Relaxed structures from a DFT study of Zr in place of Hf at the 180° domain wall on (100) in polar orthorhombic (Pca21) Hf0.5Zr0.5O2

They can include metastable forms and reference structures, such as a clean host or a free molecule. Learned potentials proposed many of the starting structures, and made any amorphous part.

The defect with the wall at one place (Hf31O128Zr33), relaxed in r2SCAN+rVV10:
192
Lattice="5.0629 5.039 0 -5.0629 5.039 0 0.1845 -0.3159 42.0486" pbc="T T T"
O -1.256 3.901 0.126
O 3.806 3.901 0.126
O -3.838 6.131 0.483
O 1.225 6.131 0.483
Hf -0.182 2.439 1.151
Hf -0.182 7.478 1.151
Zr -2.67 4.782 1.469
Zr 2.393 4.782 1.469
O -1.005 5.878 2.122
O 4.058 5.878 2.122
O 1.115 3.395 2.484
O 1.115 8.434 2.484
O -1.413 3.434 2.738
O -1.413 8.473 2.738
O -3.477 5.781 3.21
O 1.586 5.782 3.21
Hf -0.163 4.768 3.781
Hf -0.163 9.807 3.781
Zr 2.387 2.393 4.096
Zr 2.387 7.432 4.096
O -0.884 1.384 4.694
O -0.884 6.423 4.694
O 1.117 3.765 5.128
O 1.117 8.804 5.128
O -1.397 3.763 5.355
O 3.666 3.763 5.355
O -3.405 6.444 5.865
O 1.658 6.444 5.865
Hf -0.146 2.4 6.409
Hf -0.146 7.439 6.409
Zr -2.669 4.753 6.729
Zr 2.394 4.753 6.729
O -0.846 5.752 7.298
O 4.216 5.752 7.298
O 1.135 3.368 7.769
O 1.135 8.407 7.769
O -1.384 3.372 7.98
O -1.384 8.411 7.98
O -3.388 5.72 8.499
O 1.675 5.72 8.499
Hf -0.128 4.72 9.036
Hf -0.127 9.759 9.036
Zr 2.405 2.374 9.358
Zr 2.405 7.413 9.358
O -0.845 1.352 9.928
O -0.845 6.391 9.928
O 1.14 3.735 10.399
O 1.14 8.774 10.398
O -1.372 3.724 10.62
O 3.691 3.723 10.62
O -3.39 6.408 11.105
O 1.673 6.408 11.105
Hf -0.12 2.35 11.666
Hf -0.12 7.389 11.666
Zr -2.654 4.729 11.988
Zr 2.409 4.729 11.988
O -0.878 5.737 12.58
O 4.185 5.738 12.58
O 1.157 3.344 13.017
O 1.157 8.383 13.017
O -1.357 3.334 13.263
O -1.357 8.373 13.263
O -3.492 5.764 13.674
O 1.571 5.764 13.675
Hf -0.076 4.663 14.296
Hf -0.076 9.702 14.296
Zr 2.424 2.325 14.614
Zr 2.424 7.364 14.614
O -1.231 5.997 15.275
O 3.833 5.997 15.276
O -3.732 3.788 15.644
O 1.331 3.788 15.645
O -1.162 3.531 15.895
O -1.162 8.57 15.895
O 1.398 1.321 16.264
O 1.398 6.36 16.264
Zr -2.255 4.994 16.928
Zr 2.808 4.994 16.929
Hf 0.245 2.656 17.247
Hf 0.245 7.695 17.247
O -1.404 1.556 17.864
O -1.404 6.596 17.864
O -3.538 3.985 18.277
O 1.525 3.986 18.278
O -0.988 3.976 18.521
O 4.074 3.976 18.521
O 1.045 1.582 18.96
O 1.044 6.622 18.961
Zr -2.241 2.592 19.554
Zr 2.822 2.592 19.554
Hf -4.776 4.97 19.877
Hf 0.287 4.97 19.878
O -1.509 5.948 20.431
O 3.553 5.947 20.431
O -3.523 3.596 20.921
O 1.54 3.595 20.923
O -0.972 3.583 21.136
O -0.971 8.621 21.136
O 1.006 0.927 21.616
O 1.007 5.965 21.617
Zr -2.239 4.944 22.183
Zr 2.826 4.943 22.182
Hf 0.292 2.602 22.507
Hf 0.292 7.64 22.508
O -1.519 1.607 23.031
O -1.52 6.646 23.032
O -3.514 3.949 23.562
O 1.55 3.95 23.565
O -0.967 3.957 23.759
O 4.096 3.957 23.758
O 0.997 1.576 24.253
O 0.993 6.614 24.257
Zr -2.228 2.568 24.805
Zr 2.835 2.569 24.807
Hf -4.76 4.924 25.135
Hf 0.305 4.916 25.137
O -1.516 5.902 25.658
O 3.538 5.899 25.654
O 1.559 3.542 26.197
O -3.499 3.557 26.186
O -0.954 3.543 26.382
O -0.958 8.589 26.376
O 0.998 0.872 26.888
O 1.008 5.902 26.886
Zr -2.226 4.906 27.434
Zr 2.841 4.904 27.438
Hf 0.309 2.564 27.766
Zr 0.313 7.598 27.762
O -1.52 1.579 28.275
O -1.53 6.614 28.282
O -3.492 3.923 28.833
O 1.568 3.917 28.827
O -0.95 3.922 29.011
O 4.107 3.926 29.016
O 0.997 1.546 29.516
O 1.011 6.578 29.522
Zr -2.213 2.534 30.065
Zr 2.845 2.534 30.065
Hf -4.744 4.884 30.396
Hf 0.32 4.881 30.396
O -1.509 5.86 30.907
O 3.555 5.861 30.91
O -3.488 3.508 31.454
O 1.574 3.51 31.454
O -0.939 3.508 31.641
O -0.94 8.546 31.641
O 1.021 0.838 32.14
O 1.019 5.875 32.142
Zr -2.208 4.874 32.691
Zr 2.855 4.874 32.692
Hf 0.329 2.527 33.022
Hf 0.329 7.566 33.021
O -1.489 1.535 33.538
O -1.489 6.574 33.537
O -3.476 3.881 34.078
O 1.587 3.88 34.078
O -0.933 3.881 34.275
O 4.13 3.881 34.275
O 1.038 1.503 34.757
O 1.037 6.542 34.757
Zr -2.194 2.498 35.322
Zr 2.869 2.498 35.322
Hf -4.717 4.848 35.644
Hf 0.346 4.848 35.644
O -1.463 5.841 36.178
O 3.599 5.841 36.178
O -3.465 3.483 36.697
O 1.598 3.483 36.697
O -0.916 3.483 36.918
O -0.917 8.522 36.918
O 1.081 0.823 37.356
O 1.081 5.862 37.356
Zr -2.187 4.856 37.955
Zr 2.876 4.855 37.955
Hf 0.364 2.48 38.271
Hf 0.364 7.519 38.271
O -1.388 1.468 38.836
O -1.388 6.507 38.835
O -3.45 3.816 39.312
O 1.613 3.816 39.312
O -0.915 3.853 39.563
O 4.148 3.853 39.563
O 1.205 1.372 39.925
O 1.204 6.411 39.925
Zr -2.193 2.467 40.583
Zr 2.869 2.467 40.583
Hf -4.681 4.81 40.9
Hf 0.382 4.81 40.9
O -1.025 1.118 41.563
O -1.025 6.157 41.563
O 1.458 3.348 41.922
O 1.457 8.387 41.922

The defect with the wall at one place (Hf31O128Zr33), relaxed in r2SCAN+rVV10:
192
Lattice="5.0629 5.039 0 -5.0629 5.039 0 0.1845 -0.3159 42.0486" pbc="T T T"
O -1.279 3.879 0.128
O 3.783 3.879 0.128
O -3.853 6.126 0.469
O 1.209 6.126 0.469
Hf -0.182 2.446 1.15
Hf -0.182 7.486 1.149
Zr -2.675 4.801 1.456
Zr 2.388 4.801 1.457
O -1.017 5.898 2.12
O 4.046 5.899 2.12
O 1.102 3.435 2.481
O 1.103 8.474 2.481
O -1.419 3.464 2.738
O -1.419 8.503 2.738
O -3.485 5.83 3.201
O 1.578 5.829 3.201
Hf -0.178 4.823 3.773
Hf 4.885 4.823 3.773
Zr 2.372 2.446 4.09
Zr 2.372 7.485 4.09
O -0.888 1.451 4.688
O -0.889 6.49 4.688
O 1.108 3.837 5.127
O 1.108 8.876 5.126
O -1.413 3.837 5.348
O 3.65 3.838 5.348
O -3.416 6.525 5.867
O 1.648 6.525 5.868
Hf -0.156 2.491 6.4
Hf -0.156 7.531 6.4
Zr -2.677 4.837 6.723
Zr 2.385 4.837 6.724
O -0.854 5.844 7.286
O 4.206 5.846 7.288
O 1.116 3.474 7.772
O 1.117 8.513 7.771
O -1.398 3.474 7.968
O -1.399 8.512 7.969
O -3.386 5.83 8.505
O 1.679 5.827 8.508
Hf -0.146 4.846 9.023
Hf 4.918 4.849 9.023
Zr 2.388 2.498 9.354
Zr 2.393 7.536 9.354
O -0.822 1.512 9.905
O -0.84 6.539 9.901
O -3.932 3.888 10.401
O 1.125 3.885 10.408
O -1.393 3.88 10.593
O 3.667 3.888 10.586
O -3.367 6.584 11.146
O 1.704 6.577 11.136
Hf -0.135 2.528 11.652
Zr -0.14 7.562 11.658
Zr -2.666 4.868 11.982
Zr 2.399 4.869 11.986
O -0.824 0.836 12.533
O -0.831 5.863 12.532
O 1.127 3.506 13.041
O 1.132 8.552 13.045
O -1.386 3.505 13.222
O 3.672 3.517 13.23
O -3.36 5.86 13.771
O 1.693 5.864 13.765
Hf -0.131 4.878 14.283
Hf 4.933 4.887 14.283
Zr 2.402 2.533 14.616
Zr 2.403 7.574 14.613
O -0.813 1.545 15.162
O -0.814 6.582 15.159
O -3.923 3.921 15.667
O 1.139 3.921 15.667
O -1.379 3.917 15.848
O 3.685 3.917 15.85
O 1.705 1.576 16.4
O 1.706 6.615 16.398
Hf -0.121 2.565 16.91
Hf -0.119 7.603 16.908
Zr -2.649 4.907 17.24
Zr 2.415 4.907 17.24
O -0.812 0.873 17.789
O -0.811 5.911 17.787
O 1.146 3.54 18.293
O 1.146 8.579 18.293
O -1.367 3.546 18.477
O 3.696 3.546 18.478
O -3.348 5.893 19.022
O 1.714 5.894 19.022
Hf -0.114 4.919 19.535
Hf 4.949 4.919 19.535
Zr 2.42 2.567 19.866
Zr 2.42 7.606 19.866
O -0.804 1.574 20.42
O -0.804 6.613 20.42
O -3.905 3.956 20.915
O 1.158 3.956 20.915
O -1.36 3.949 21.107
O 3.703 3.949 21.108
O 1.711 1.608 21.642
O 1.71 6.646 21.642
Hf -0.102 2.601 22.165
Hf -0.102 7.64 22.165
Zr -2.635 4.943 22.49
Zr 2.428 4.943 22.49
O -0.815 0.925 23.057
O -0.816 5.964 23.057
O 1.162 3.582 23.537
O 1.162 8.621 23.537
O -1.35 3.594 23.751
O 3.713 3.594 23.751
O -3.363 5.946 24.242
O 1.7 5.946 24.242
Hf -0.097 4.969 24.795
Hf 4.966 4.969 24.795
Zr -2.633 2.591 25.119
Zr 2.43 2.591 25.119
O -0.855 1.581 25.713
O -0.855 6.621 25.713
O -3.885 3.975 26.152
O 1.178 3.975 26.152
O -1.336 3.985 26.396
O 3.727 3.985 26.396
O 1.593 1.556 26.81
O 1.593 6.595 26.81
Hf -0.056 2.655 27.427
Hf -0.056 7.694 27.427
Zr -2.619 4.993 27.744
Zr 2.444 4.993 27.744
O -1.209 1.32 28.411
O -1.209 6.359 28.411
O 1.349 3.532 28.778
O 1.349 8.571 28.778
O -1.144 3.787 29.031
O 3.919 3.787 29.031
O -3.645 5.997 29.398
O 1.418 5.997 29.398
Zr -2.238 2.325 30.059
Zr -2.238 7.364 30.059
Hf 0.262 4.664 30.376
Hf 0.262 9.703 30.377
O -1.382 5.768 31.002
O 3.681 5.768 31.002
O 1.542 3.335 31.409
O 1.542 8.374 31.409
O -0.972 3.348 31.661
O -0.972 8.387 31.662
O 1.068 0.701 32.09
O 1.068 5.74 32.09
Zr -2.224 4.731 32.687
Zr 2.838 4.731 32.687
Hf 0.305 2.348 33.007
Hf 0.305 7.387 33.007
O -1.48 6.403 33.576
O 3.583 6.403 33.576
O -3.507 3.722 34.05
O 1.556 3.722 34.05
O -0.957 3.732 34.285
O 4.106 3.732 34.285
O 1.042 1.347 34.737
O 1.043 6.385 34.737
Zr -2.222 2.374 35.32
Zr -2.222 7.413 35.321
Hf -4.748 4.72 35.636
Hf 0.315 4.72 35.636
O -1.469 5.735 36.192
O 3.594 5.735 36.192
O -3.493 3.381 36.687
O 1.57 3.381 36.687
O -0.95 3.377 36.926
O -0.95 8.416 36.926
O 1.061 0.731 37.35
O 1.061 5.77 37.35
Zr -2.21 4.77 37.953
Zr 2.853 4.77 37.953
Hf 0.339 2.39 38.266
Hf 0.339 7.429 38.266
O -1.41 1.38 38.852
O -1.41 6.419 38.851
O -3.482 3.745 39.303
O 1.581 3.745 39.304
O -0.94 3.778 39.567
O 4.123 3.778 39.567
O 1.184 1.311 39.923
O 1.184 6.35 39.923
Zr -2.226 2.412 40.586
Zr 2.837 2.412 40.586
Hf -4.719 4.767 40.891
Hf 0.344 4.767 40.891
O -1.043 1.089 41.578
O -1.043 6.128 41.578
O 1.439 3.336 41.918
O 1.439 8.375 41.917

The defect with the wall at one place (Hf31O128Zr33), relaxed in r2SCAN+rVV10:
192
Lattice="5.0629 5.039 0 -5.0629 5.039 0 0.1845 -0.3159 42.0486" pbc="T T T"
O -1.256 3.9 0.126
O 3.806 3.9 0.126
O -3.837 6.13 0.484
O 1.226 6.13 0.484
Hf -0.182 2.438 1.151
Hf -0.182 7.477 1.151
Zr -2.67 4.78 1.469
Zr 2.393 4.78 1.468
O -1.005 5.876 2.122
O 4.058 5.876 2.122
O 1.115 3.394 2.484
O 1.115 8.433 2.484
O -1.413 3.433 2.737
O -1.413 8.472 2.738
O -3.477 5.78 3.21
O 1.586 5.78 3.21
Hf -0.163 4.767 3.78
Hf -0.163 9.806 3.78
Zr 2.386 2.391 4.095
Zr 2.387 7.43 4.096
O -0.885 1.382 4.694
O -0.885 6.421 4.694
O 1.117 3.764 5.128
O 1.117 8.803 5.128
O -1.398 3.761 5.355
O 3.665 3.761 5.355
O -3.406 6.442 5.864
O 1.657 6.442 5.864
Hf -0.146 2.398 6.408
Hf -0.146 7.437 6.408
Zr -2.669 4.752 6.729
Zr 2.393 4.752 6.729
O -0.847 5.75 7.298
O 4.216 5.751 7.298
O 1.134 3.367 7.768
O 1.134 8.406 7.768
O -1.384 3.371 7.98
O -1.384 8.41 7.98
O -3.389 5.719 8.499
O 1.674 5.719 8.499
Hf -0.128 4.718 9.035
Hf -0.128 9.757 9.035
Zr 2.404 2.373 9.358
Zr 2.404 7.411 9.358
O -0.846 1.351 9.928
O -0.846 6.389 9.927
O 1.139 3.734 10.398
O 1.139 8.773 10.398
O -1.373 3.722 10.619
O 3.69 3.722 10.619
O -3.391 6.407 11.105
O 1.672 6.407 11.105
Hf -0.121 2.348 11.665
Hf -0.121 7.387 11.665
Zr -2.655 4.727 11.988
Zr 2.408 4.728 11.988
O -0.879 5.736 12.579
O 4.183 5.737 12.579
O 1.155 3.344 13.016
O 1.156 8.383 13.015
O -1.358 3.333 13.263
O -1.358 8.372 13.262
O -3.494 5.763 13.674
O 1.569 5.763 13.674
Hf -0.078 4.662 14.296
Hf -0.077 9.7 14.296
Zr 2.422 2.324 14.613
Zr 2.422 7.363 14.614
O -1.233 5.997 15.274
O 3.831 5.996 15.274
O -3.734 3.786 15.643
O 1.33 3.787 15.644
O -1.163 3.531 15.895
O -1.163 8.569 15.894
O 1.396 1.32 16.263
O 1.397 6.359 16.265
Zr -2.258 4.993 16.928
Zr 2.807 4.993 16.928
Hf 0.244 2.656 17.245
Hf 0.243 7.693 17.247
O -1.403 1.555 17.863
O -1.406 6.594 17.864
O -3.541 3.985 18.274
O 1.523 3.986 18.277
O -0.99 3.975 18.521
O 4.072 3.975 18.52
O 1.043 1.583 18.96
O 1.041 6.621 18.964
Zr -2.242 2.591 19.552
Zr 2.822 2.592 19.554
Hf -4.781 4.974 19.876
Hf 0.286 4.964 19.877
O -1.503 5.954 20.438
O 3.549 5.95 20.433
O -3.52 3.603 20.914
O 1.538 3.589 20.924
O -0.973 3.583 21.136
O -0.978 8.629 21.131
O 0.999 0.924 21.62
O 1.007 5.952 21.62
Zr -2.242 4.941 22.184
Zr 2.825 4.94 22.189
Hf 0.288 2.601 22.513
Zr 0.292 7.634 22.506
O -1.53 1.611 23.034
O -1.541 6.646 23.04
O 1.546 3.948 23.57
O -3.514 3.955 23.576
O -0.971 3.957 23.762
O 4.086 3.961 23.768
O 0.98 1.579 24.263
O 0.994 6.609 24.268
Zr -2.23 2.568 24.815
Zr 2.827 2.567 24.814
Hf -4.764 4.919 25.145
Hf 0.3 4.917 25.145
O -1.529 5.893 25.659
O 3.534 5.895 25.661
O -3.509 3.544 26.203
O 1.554 3.545 26.204
O -0.959 3.539 26.387
O -0.959 8.579 26.388
O 0.999 0.872 26.892
O 0.996 5.908 26.895
Zr -2.227 4.906 27.44
Zr 2.835 4.907 27.44
Hf 0.307 2.563 27.771
Hf 0.307 7.602 27.77
O -1.517 1.575 28.282
O -1.517 6.614 28.281
O -3.496 3.916 28.832
O 1.567 3.915 28.832
O -0.951 3.92 29.014
O 4.111 3.92 29.015
O 1.003 1.543 29.517
O 1.004 6.582 29.517
Zr -2.215 2.532 30.065
Zr 2.848 2.532 30.065
Hf -4.742 4.882 30.396
Hf 0.321 4.882 30.396
O -1.509 5.858 30.909
O 3.554 5.858 30.909
O -3.488 3.509 31.455
O 1.575 3.509 31.455
O -0.939 3.506 31.642
O -0.939 8.545 31.642
O 1.022 0.837 32.14
O 1.022 5.876 32.14
Zr -2.207 4.872 32.692
Zr 2.856 4.872 32.692
Hf 0.33 2.527 33.021
Hf 0.33 7.566 33.021
O -1.488 1.534 33.538
O -1.488 6.573 33.538
O -3.475 3.88 34.079
O 1.588 3.88 34.079
O -0.932 3.88 34.275
O 4.131 3.88 34.275
O 1.038 1.502 34.757
O 1.039 6.541 34.757
Zr -2.194 2.497 35.322
Zr 2.869 2.497 35.322
Hf -4.716 4.847 35.644
Hf 0.347 4.847 35.644
O -1.462 5.84 36.179
O 3.6 5.84 36.179
O -3.464 3.482 36.698
O 1.599 3.482 36.698
O -0.916 3.482 36.918
O -0.916 8.521 36.918
O 1.082 0.822 37.357
O 1.082 5.861 37.357
Zr -2.186 4.854 37.955
Zr 2.877 4.854 37.955
Hf 0.364 2.48 38.271
Hf 0.364 7.519 38.271
O -1.387 1.468 38.836
O -1.387 6.506 38.836
O -3.449 3.815 39.313
O 1.614 3.815 39.313
O -0.914 3.852 39.563
O 4.149 3.852 39.563
O 1.205 1.371 39.926
O 1.205 6.41 39.926
Zr -2.193 2.466 40.583
Zr 2.87 2.467 40.583
Hf -4.68 4.809 40.9
Hf 0.383 4.809 40.9
O -1.025 1.117 41.564
O -1.025 6.156 41.564
O 1.458 3.347 41.923
O 1.457 8.386 41.923

The defect with the wall at one place (Hf31O128Zr33), relaxed in r2SCAN+rVV10:
192
Lattice="5.0629 5.039 0 -5.0629 5.039 0 0.1845 -0.3159 42.0486" pbc="T T T"
O -1.264 3.893 0.128
O 3.799 3.893 0.128
O -3.842 6.138 0.47
O 1.221 6.138 0.47
Hf -0.168 2.461 1.154
Hf -0.168 7.5 1.154
Zr -2.66 4.815 1.461
Zr 2.403 4.815 1.461
O -1.003 5.913 2.123
O 4.059 5.913 2.123
O 1.117 3.449 2.482
O 1.118 8.487 2.482
O -1.404 3.48 2.741
O -1.404 8.519 2.741
O -3.471 5.844 3.201
O 1.592 5.844 3.201
Hf -0.163 4.838 3.778
Hf 4.9 4.837 3.778
Zr 2.386 2.46 4.094
Zr 2.386 7.499 4.094
O -0.876 1.464 4.691
O -0.876 6.503 4.691
O 1.123 3.852 5.126
O 1.123 8.89 5.126
O -1.398 3.851 5.352
O 3.665 3.851 5.352
O -3.404 6.538 5.867
O 1.659 6.538 5.867
Hf -0.141 2.507 6.405
Hf -0.141 7.546 6.405
Zr -2.663 4.852 6.728
Zr 2.4 4.852 6.728
O -0.844 0.825 7.292
O -0.844 5.864 7.292
O 1.133 3.489 7.771
O 1.133 8.528 7.771
O -1.381 3.493 7.976
O -1.382 8.532 7.976
O -3.375 5.846 8.504
O 1.688 5.846 8.504
Hf -0.13 4.865 9.03
Hf 4.932 4.865 9.03
Zr 2.405 2.51 9.358
Zr 2.405 7.549 9.358
O -0.825 1.516 9.915
O -0.826 6.554 9.915
O -3.919 3.898 10.4
O 1.144 3.898 10.401
O -1.374 3.892 10.602
O 3.689 3.892 10.602
O -3.372 6.587 11.13
O 1.691 6.587 11.13
Hf -0.117 2.545 11.659
Hf -0.117 7.584 11.659
Zr -2.649 4.888 11.983
Zr 2.414 4.888 11.983
O -0.833 0.871 12.549
O -0.832 5.91 12.549
O 1.147 3.527 13.027
O 1.147 8.566 13.026
O -1.364 3.539 13.243
O 3.699 3.539 13.243
O -3.379 5.892 13.732
O 1.683 5.892 13.732
Hf -0.112 4.914 14.289
Hf 4.951 4.914 14.289
Zr 2.416 2.535 14.613
Zr 2.416 7.574 14.613
O -0.87 1.527 15.203
O -0.87 6.565 15.203
O -3.9 3.919 15.641
O 1.163 3.92 15.643
O -1.351 3.93 15.887
O 3.712 3.93 15.887
O 1.577 1.5 16.3
O 1.579 6.539 16.301
Hf -0.071 2.601 16.919
Hf -0.07 7.64 16.921
Zr -2.634 4.939 17.238
Zr 2.429 4.938 17.239
O -1.222 1.264 17.901
O -1.224 6.304 17.901
O 1.335 3.475 18.27
O 1.334 8.516 18.267
O -1.158 3.732 18.52
O 3.904 3.733 18.518
O -3.656 5.942 18.891
O 1.403 5.941 18.891
Zr -2.251 2.27 19.551
Zr -2.249 7.309 19.553
Hf 0.249 4.602 19.871
Hf 0.245 9.652 19.869
O -1.39 5.716 20.498
O 3.662 5.713 20.492
O 1.527 3.271 20.904
O 1.532 8.324 20.895
O -0.986 3.29 21.147
O -0.991 8.337 21.141
O -4.021 5.678 21.59
O 1.053 5.668 21.587
Zr -2.243 4.668 22.179
Zr 2.827 4.668 22.185
Hf 0.285 2.293 22.507
Zr 0.287 7.323 22.499
O -1.53 6.354 23.066
O 3.547 6.358 23.059
O -3.523 3.674 23.558
O 1.537 3.668 23.551
O -0.974 3.682 23.765
O -0.98 8.724 23.771
O 0.993 1.303 24.252
O 1.007 6.333 24.256
Zr -2.239 2.32 24.816
Zr -2.244 7.358 24.816
Hf 0.288 4.658 25.141
Hf 0.288 9.7 25.14
O -1.524 5.654 25.664
O 3.538 5.656 25.666
O 1.546 3.312 26.199
O 1.546 8.35 26.198
O -0.972 3.305 26.391
O -0.972 8.345 26.392
O -4.071 5.687 26.887
O 0.989 5.684 26.889
Zr -2.234 4.694 27.439
Zr 2.829 4.695 27.439
Hf 0.3 2.341 27.77
Hf 0.3 7.38 27.769
O -1.528 6.406 28.285
O 3.536 6.406 28.286
O -3.51 3.715 28.828
O 1.553 3.715 28.828
O -0.96 3.72 29.015
O -0.96 8.759 29.015
O 0.999 1.348 29.516
O 1 6.388 29.517
Zr -2.228 2.354 30.065
Zr -2.228 7.393 30.065
Hf -4.756 4.697 30.395
Hf 0.307 4.697 30.395
O -1.515 5.687 30.909
O 3.548 5.687 30.909
O 1.565 3.345 31.456
O 1.565 8.384 31.456
O -0.953 3.343 31.644
O -0.953 8.381 31.644
O 1.007 0.681 32.139
O 1.006 5.72 32.139
Zr -2.216 4.729 32.691
Zr 2.846 4.729 32.691
Hf 0.32 2.377 33.021
Hf 0.32 7.416 33.021
O -1.503 1.397 33.541
O -1.503 6.436 33.541
O -3.491 3.75 34.077
O 1.572 3.75 34.077
O -0.943 3.752 34.276
O 4.12 3.752 34.276
O 1.031 1.38 34.758
O 1.031 6.418 34.758
Zr -2.21 2.389 35.322
Zr -2.21 7.428 35.322
Hf -4.732 4.734 35.645
Hf 0.331 4.734 35.645
O -1.471 5.741 36.18
O 3.592 5.741 36.18
O -3.475 3.389 36.698
O 1.588 3.389 36.698
O -0.933 3.389 36.921
O -0.933 8.428 36.921
O 1.065 0.737 37.358
O 1.065 5.776 37.358
Zr -2.196 4.781 37.956
Zr 2.867 4.781 37.955
Hf 0.354 2.404 38.272
Hf 0.354 7.442 38.272
O -1.402 1.397 38.846
O -1.402 6.436 38.846
O -3.468 3.762 39.309
O 1.595 3.762 39.309
O -0.927 3.792 39.566
O 4.136 3.792 39.566
O 1.193 1.328 39.926
O 1.193 6.367 39.926
Zr -2.212 2.426 40.589
Zr 2.85 2.426 40.589
Hf -4.704 4.78 40.895
Hf 0.359 4.78 40.895
O -1.031 1.102 41.578
O -1.031 6.141 41.578
O 1.455 3.348 41.921
O 1.454 8.387 41.92

The defect with the wall at one place (Hf31O128Zr33), relaxed in r2SCAN+rVV10:
192
Lattice="5.0629 5.039 0 -5.0629 5.039 0 0.1845 -0.3159 42.0486" pbc="T T T"
O -1.266 3.897 0.125
O 3.796 3.898 0.125
O -3.846 6.128 0.484
O 1.217 6.128 0.484
Hf -0.191 2.436 1.149
Hf -0.191 7.475 1.149
Zr -2.679 4.779 1.467
Zr 2.384 4.779 1.467
O -1.013 5.874 2.122
O 4.05 5.873 2.122
O 1.105 3.393 2.485
O 1.105 8.431 2.485
O -1.422 3.43 2.736
O -1.422 8.469 2.736
O -3.484 5.778 3.211
O 1.579 5.778 3.211
Hf -0.173 4.766 3.778
Hf -0.173 9.805 3.778
Zr 2.377 2.391 4.094
Zr 2.378 7.43 4.094
O -0.89 1.384 4.691
O -0.89 6.423 4.691
O 1.107 3.764 5.13
O 1.108 8.803 5.13
O -1.407 3.763 5.352
O 3.655 3.763 5.352
O -3.409 6.444 5.869
O 1.653 6.444 5.869
Hf -0.155 2.399 6.405
Hf -0.155 7.438 6.405
Zr -2.678 4.749 6.728
Zr 2.385 4.749 6.728
O -0.848 5.744 7.291
O 4.215 5.744 7.291
O 1.124 3.366 7.773
O 1.124 8.405 7.772
O -1.396 3.367 7.972
O -1.396 8.406 7.972
O -3.385 5.713 8.509
O 1.678 5.713 8.509
Hf -0.138 4.719 9.029
Hf -0.138 9.758 9.029
Zr 2.399 2.374 9.358
Zr 2.399 7.412 9.358
O -0.833 1.368 9.911
O -0.833 6.407 9.911
O 1.131 3.74 10.406
O 1.131 8.779 10.405
O -1.382 3.735 10.598
O 3.68 3.735 10.598
O -3.367 6.424 11.136
O 1.695 6.424 11.136
Hf -0.129 2.363 11.656
Hf -0.129 7.402 11.655
Zr -2.658 4.716 11.985
Zr 2.405 4.715 11.985
O -0.82 5.709 12.539
O 4.242 5.709 12.539
O 1.144 3.327 13.031
O 1.144 8.367 13.03
O -1.374 3.334 13.227
O -1.374 8.373 13.226
O -3.367 5.677 13.759
O 1.695 5.676 13.759
Hf -0.116 4.682 14.285
Hf -0.116 9.721 14.285
Zr 2.415 2.339 14.609
Zr 2.415 7.378 14.61
O -0.828 1.319 15.175
O -0.83 6.357 15.176
O 1.149 3.702 15.655
O 1.149 8.74 15.653
O -1.362 3.689 15.869
O 3.701 3.689 15.868
O -3.376 6.376 16.36
O 1.687 6.375 16.36
Hf -0.109 2.315 16.915
Hf -0.109 7.354 16.915
Zr -2.644 4.693 17.238
Zr 2.418 4.691 17.239
O -0.866 5.703 17.834
O 4.196 5.703 17.831
O 1.166 3.308 18.271
O 1.167 8.347 18.267
O -1.346 3.3 18.513
O -1.347 8.337 18.512
O -3.476 5.726 18.929
O 1.584 5.725 18.929
Hf -0.068 4.63 19.549
Hf -0.068 9.669 19.545
Zr 2.432 2.29 19.867
Zr 2.439 7.327 19.861
O -1.209 5.973 20.541
O 3.852 5.969 20.532
O 1.333 3.748 20.898
O -3.722 3.751 20.888
O -1.158 3.499 21.146
O -1.165 8.545 21.139
O 1.408 1.284 21.518
O 1.418 6.318 21.51
Zr -2.258 4.949 22.18
Zr 2.814 4.953 22.185
Hf 0.246 2.615 22.498
Zr 0.24 7.639 22.488
O -1.402 1.518 23.119
O -1.417 6.552 23.129
O -3.537 3.947 23.535
O 1.526 3.943 23.53
O -0.987 3.936 23.775
O 4.069 3.938 23.782
O 1.038 1.544 24.218
O 1.053 6.57 24.22
Zr -2.239 2.551 24.809
Zr 2.819 2.551 24.812
Hf -4.777 4.928 25.131
Hf 0.287 4.926 25.134
O -1.508 5.906 25.69
O 3.555 5.908 25.691
O -3.523 3.552 26.179
O 1.539 3.554 26.181
O -0.972 3.54 26.393
O -0.972 8.581 26.395
O 1.008 0.885 26.873
O 1.006 5.923 26.875
Zr -2.237 4.903 27.438
Zr 2.826 4.904 27.439
Hf 0.294 2.56 27.764
Hf 0.294 7.599 27.763
O -1.517 1.566 28.291
O -1.517 6.604 28.29
O -3.511 3.908 28.822
O 1.552 3.908 28.822
O -0.965 3.915 29.018
O 4.097 3.915 29.018
O 0.999 1.533 29.509
O 0.999 6.572 29.51
Zr -2.227 2.527 30.063
Zr 2.836 2.527 30.063
Hf -4.755 4.879 30.392
Hf 0.308 4.879 30.392
O -1.517 5.857 30.912
O 3.546 5.857 30.912
O -3.502 3.507 31.451
O 1.561 3.507 31.451
O -0.952 3.502 31.643
O -0.952 8.541 31.643
O 1.012 0.836 32.137
O 1.012 5.875 32.138
Zr -2.219 4.869 32.69
Zr 2.843 4.869 32.69
Hf 0.317 2.523 33.019
Hf 0.317 7.562 33.019
O -1.498 1.529 33.539
O -1.498 6.568 33.539
O -3.487 3.875 34.077
O 1.575 3.875 34.077
O -0.944 3.876 34.276
O 4.118 3.877 34.276
O 1.028 1.498 34.757
O 1.028 6.537 34.757
Zr -2.205 2.493 35.32
Zr 2.858 2.493 35.32
Hf -4.728 4.844 35.642
Hf 0.335 4.844 35.642
O -1.473 5.837 36.179
O 3.59 5.837 36.179
O -3.475 3.48 36.697
O 1.588 3.48 36.697
O -0.927 3.479 36.919
O -0.927 8.518 36.919
O 1.071 0.819 37.357
O 1.071 5.858 37.357
Zr -2.197 4.852 37.953
Zr 2.866 4.852 37.953
Hf 0.354 2.477 38.27
Hf 0.354 7.516 38.27
O -1.398 1.464 38.837
O -1.398 6.503 38.837
O -3.46 3.812 39.312
O 1.603 3.812 39.312
O -0.924 3.85 39.563
O 4.138 3.85 39.563
O 1.194 1.369 39.926
O 1.194 6.408 39.926
Zr -2.203 2.464 40.581
Zr 2.86 2.463 40.581
Hf -4.691 4.806 40.898
Hf 0.372 4.806 40.898
O -1.035 1.115 41.564
O -1.035 6.153 41.564
O 1.447 3.345 41.923
O 1.447 8.384 41.923
